Relaxed structures from a DFT study of an O vacancy holding one H in amorphous In-Ga-Zn oxide (In:Ga:Zn = 1:3:2)

They can include metastable forms and reference structures, such as a clean host or a free molecule. Learned potentials proposed many of the starting structures, and made any amorphous part.

A periodic cell (Ga36HIn12O95Zn24, charge +1), relaxed in r2SCAN:
168
Lattice="12.9185 0 0 0 12.9185 0 0 0 12.9185" pbc="T T T"
O 2.509 2.268 0.046
Ga 10.304 4.892 0.321
O 2.07 5.152 0.378
Zn 4.8 8.781 0.476
O 6.655 3.127 0.643
Zn 6.604 1.262 0.702
O 4.75 10.856 0.704
O 7.169 12.296 0.743
Ga 11.019 1.723 0.883
Zn 7.433 6.48 0.873
O 1.196 7.876 0.899
O 0.669 10.826 1.106
O 11.277 3.559 1.202
In 2.715 11.323 1.186
O 11.309 8.073 1.302
In 9.076 11.704 1.337
O 12.571 0.822 1.4
O 9.127 5.651 1.494
Ga 12.214 11.959 1.478
Zn 1.462 1.587 1.614
O 5.705 5.657 1.566
O 7.818 8.34 1.564
O 9.759 0.884 1.905
Ga 5.695 3.892 2.034
Ga 5.758 12.002 1.952
Ga 12.805 7.378 2.107
Zn 9.824 9.144 2.076
O 2.554 0.144 2.318
In 2.171 4.746 2.406
O 4.87 8.33 2.38
O 5.934 0.869 2.589
O 0.944 3.132 2.675
O 3.985 3.5 2.743
O 0.042 5.649 2.725
Ga 12.211 3.931 2.792
Zn 6.663 9.044 2.932
O 11.575 10.903 2.9
Ga 4.975 6.608 2.95
O 2.572 10.195 2.974
Zn 9.307 6.362 3.233
Zn 2.699 8.271 3.324
O 5.865 10.817 3.321
O 3.17 6.279 3.436
Zn 0.565 10.298 3.444
O 8.701 11.588 3.441
O 6.741 3.651 3.535
O 0.589 8.31 3.56
O 9.876 8.103 3.744
Zn 9.97 1.626 3.785
Ga 6.713 1.815 3.974
O 10.999 3.416 4.074
Ga 2.369 12.773 4.134
Ga 10.353 11.51 4.184
Zn 4.115 10.387 4.276
Ga 3.748 2.663 4.407
O 6.154 6.471 4.351
Zn 7.282 11.215 4.646
O 0.801 11.912 4.627
O 11.045 0.2 4.667
O 2.31 1.559 4.802
O 8.302 1.579 4.772
O 8.866 5.305 4.794
Ga 7.05 4.923 4.947
O 7.353 9.151 4.872
O 3.838 12.103 4.939
O 3.869 8.635 5.006
Zn 12.862 7.331 5.081
O 5.305 1.925 5.208
Ga 9.159 8.793 5.271
Ga 10.483 4.603 5.447
Zn 3.114 5.692 5.465
O 3.086 3.851 5.64
O 9.95 10.454 5.658
Ga 12.55 12.872 5.666
O 11.718 5.944 5.815
In 5.762 8.073 5.894
O 6.739 12.235 6.138
Zn 4.806 0.13 6.226
O 1.496 6.616 6.154
O 12.574 8.855 6.338
Zn 8.035 0.809 6.526
O 6.239 4.322 6.454
O 12.777 1.455 6.632
In 1.848 2.418 6.737
O 4.231 6.673 6.731
O 9.485 7.914 6.837
In 2.735 8.157 6.832
O 2.285 10.2 6.979
Ga 5.468 2.771 7.118
O 10.356 3.793 7.086
O 6.941 6.9 7.136
Zn 0.235 5.463 7.189
O 9.732 0.299 7.253
O 3.896 1.629 7.324
Ga 0.511 10.139 7.325
O 12.424 11.719 7.299
O 5.474 9.661 7.362
In 10.094 11.233 7.632
In 11.386 7.894 7.738
Ga 6.418 11.222 7.679
O 6.856 1.713 7.849
In 10.863 1.919 7.752
O 0.768 3.803 7.86
In 5.496 5.75 8.085
Ga 8.287 7.491 8.174
O 4.872 12.239 8.158
O 8.072 11.04 8.421
O 4.871 3.846 8.612
Zn 10.519 5.004 8.622
In 3.818 10.395 8.597
Zn 0.346 0.042 8.65
O 12.143 6.278 8.719
O 10.624 9.535 8.736
O 1.698 1.453 8.769
Ga 3.455 0.628 8.858
O 3.038 8.431 8.938
O 9.088 6.121 9.144
O 0.283 9.351 9.073
O 12.067 1.445 9.437
Ga 0.424 2.89 9.445
O 2.554 11.931 9.372
Ga 7.573 1.624 9.547
O 9.312 2.197 9.453
O 7.716 8.378 9.678
O 5.392 6.846 9.878
O 11.534 3.967 9.968
O 10.315 11.702 10.032
Ga 1.613 8.457 10.059
Ga 11.719 10.214 10.067
Ga 8.497 11.485 10.171
Ga 4.897 3.171 10.284
Ga 5.991 8.568 10.301
O 5.229 10.274 10.284
O 3.993 1.553 10.39
O 12.854 11.772 10.409
O 7.358 0.021 10.457
Zn 12.694 5.536 10.633
O 6.711 2.897 10.672
Ga 10.317 2.89 10.809
O 1.106 3.921 10.804
Zn 8.251 6.706 10.768
Ga 1.688 11.466 10.919
Zn 11.401 0.104 10.979
O 1.155 6.954 11.009
O 1.872 9.717 11.435
O 4.163 4.292 11.517
Zn 5.018 6.107 11.65
O 11.745 9.258 11.681
O 7.919 10.644 11.696
In 5.987 11.657 11.766
O 10.867 1.607 11.992
Ga 2.422 3.852 12.041
O 9.263 3.906 12.012
O 7.026 5.689 11.982
Ga 3.486 0.99 12.115
Ga 7.409 3.902 12.064
O 9.161 7.791 12.119
O 11.425 5.978 12.217
O 6.313 8.473 12.184
O 2.408 12.427 12.278
Ga 10.946 7.746 12.424
O 3.829 7.383 12.482
O 5.115 0.452 12.64
Ga 2.115 6.866 12.599
H 11.044 10.897 12.592
Ga 7.993 9.096 12.709
Zn 0.456 9.374 12.789
O 11.024 11.82 12.915

A periodic cell (Ga36HIn12O95Zn24, charge +1), relaxed in HSE06:
168
Lattice="12.9185 0 0 0 12.9185 0 0 0 12.9185" pbc="T T T"
O 2.519 2.262 0.029
Ga 10.301 4.889 0.324
O 2.082 5.147 0.373
Zn 4.799 8.774 0.482
O 6.642 3.127 0.644
Zn 6.57 1.257 0.699
O 4.739 10.869 0.72
O 7.17 12.29 0.741
Ga 11.025 1.722 0.878
Zn 7.435 6.479 0.873
O 1.179 7.866 0.877
O 0.678 10.836 1.107
O 11.273 3.557 1.204
In 2.714 11.339 1.199
O 11.309 8.065 1.306
In 9.071 11.699 1.349
O 12.574 0.822 1.391
O 9.134 5.659 1.494
O 7.805 8.348 1.548
Ga 12.216 11.962 1.477
Zn 1.464 1.59 1.603
O 5.715 5.658 1.588
O 9.777 0.871 1.898
Ga 5.696 3.894 2.038
Ga 5.777 11.984 1.955
Ga 12.81 7.374 2.103
Zn 9.818 9.136 2.075
O 2.546 0.146 2.328
In 2.176 4.749 2.395
O 4.873 8.32 2.387
O 5.936 0.851 2.587
O 0.955 3.142 2.664
O 0.049 5.643 2.7
O 3.987 3.507 2.751
Ga 12.22 3.929 2.786
Zn 6.665 9.03 2.943
O 11.595 10.922 2.91
Ga 4.974 6.604 2.963
O 2.576 10.19 2.967
Zn 9.307 6.348 3.246
Zn 2.702 8.268 3.345
O 5.875 10.81 3.326
O 3.171 6.269 3.436
Zn 0.576 10.301 3.44
O 6.736 3.646 3.536
O 8.71 11.595 3.451
O 0.592 8.302 3.557
O 9.85 8.101 3.749
Zn 9.968 1.609 3.782
Ga 6.704 1.812 3.969
O 11.008 3.406 4.06
Ga 2.369 12.783 4.144
Ga 10.359 11.503 4.186
Zn 4.114 10.392 4.266
Ga 3.745 2.676 4.417
O 6.15 6.466 4.362
O 0.806 11.922 4.631
O 11.041 0.188 4.686
Zn 7.291 11.204 4.651
O 2.318 1.564 4.814
O 8.291 1.57 4.761
O 8.869 5.278 4.794
Ga 7.049 4.917 4.948
O 7.352 9.14 4.888
O 3.826 12.1 4.947
O 3.876 8.639 5.021
Zn 12.868 7.338 5.097
O 5.301 1.93 5.202
Ga 9.159 8.788 5.284
Ga 10.493 4.579 5.439
Zn 3.102 5.698 5.481
O 3.065 3.856 5.638
O 9.944 10.451 5.662
Ga 12.552 12.871 5.669
O 11.739 5.907 5.775
In 5.761 8.074 5.903
O 6.744 12.229 6.142
Zn 4.81 0.135 6.219
O 1.501 6.64 6.18
O 12.555 8.855 6.349
Zn 8.039 0.811 6.522
O 6.234 4.322 6.45
O 12.778 1.451 6.638
In 1.848 2.421 6.737
O 4.232 6.678 6.741
In 2.751 8.162 6.848
O 9.489 7.91 6.851
O 2.275 10.186 6.997
Ga 5.481 2.774 7.127
O 10.368 3.777 7.08
O 6.93 6.903 7.14
Zn 0.222 5.463 7.183
O 9.735 0.302 7.268
O 3.908 1.641 7.326
Ga 0.502 10.133 7.33
O 12.428 11.716 7.294
O 5.472 9.665 7.368
In 10.083 11.24 7.625
Ga 6.417 11.223 7.681
In 10.867 1.915 7.758
In 11.382 7.919 7.759
O 6.867 1.721 7.853
O 0.778 3.805 7.857
In 5.492 5.755 8.085
O 4.869 12.238 8.15
Ga 8.282 7.471 8.173
O 8.071 11.052 8.423
Zn 0.339 0.051 8.641
O 4.899 3.857 8.617
Zn 10.502 4.996 8.617
In 3.821 10.402 8.599
O 1.704 1.449 8.749
O 12.113 6.283 8.699
O 10.633 9.566 8.729
Ga 3.46 0.632 8.848
O 3.035 8.45 8.944
O 9.059 6.099 9.144
O 0.271 9.342 9.073
O 12.074 1.459 9.431
Ga 0.432 2.893 9.435
O 2.575 11.934 9.384
O 9.315 2.202 9.461
Ga 7.579 1.629 9.552
O 7.714 8.371 9.667
O 5.393 6.858 9.867
O 11.526 3.973 9.968
Ga 1.608 8.46 10.056
Ga 11.718 10.225 10.073
O 10.314 11.7 10.05
Ga 8.5 11.492 10.171
Ga 4.9 3.172 10.281
Ga 5.996 8.577 10.295
O 5.237 10.282 10.28
O 3.982 1.564 10.379
O 12.863 11.777 10.397
O 7.365 0.025 10.451
Zn 12.684 5.534 10.633
O 6.708 2.894 10.68
Ga 10.318 2.896 10.813
O 1.102 3.91 10.804
Zn 8.248 6.713 10.771
Ga 1.692 11.469 10.915
Zn 11.404 0.104 10.986
O 1.164 6.948 10.995
O 1.858 9.722 11.423
O 4.153 4.294 11.497
Zn 5.009 6.113 11.63
O 11.746 9.253 11.678
O 7.901 10.64 11.679
In 5.994 11.657 11.758
O 10.879 1.618 11.989
Ga 2.422 3.848 12.033
O 9.259 3.897 12.023
O 7.024 5.683 11.983
Ga 3.485 0.982 12.096
Ga 7.406 3.9 12.07
O 9.161 7.808 12.115
O 11.406 5.983 12.215
O 6.306 8.482 12.175
O 2.413 12.421 12.278
Ga 10.94 7.751 12.432
O 3.822 7.377 12.486
O 5.12 0.445 12.595
Ga 2.111 6.861 12.59
H 11.04 10.904 12.601
Ga 7.984 9.102 12.701
Zn 0.457 9.383 12.789
O 11.041 11.824 12.914
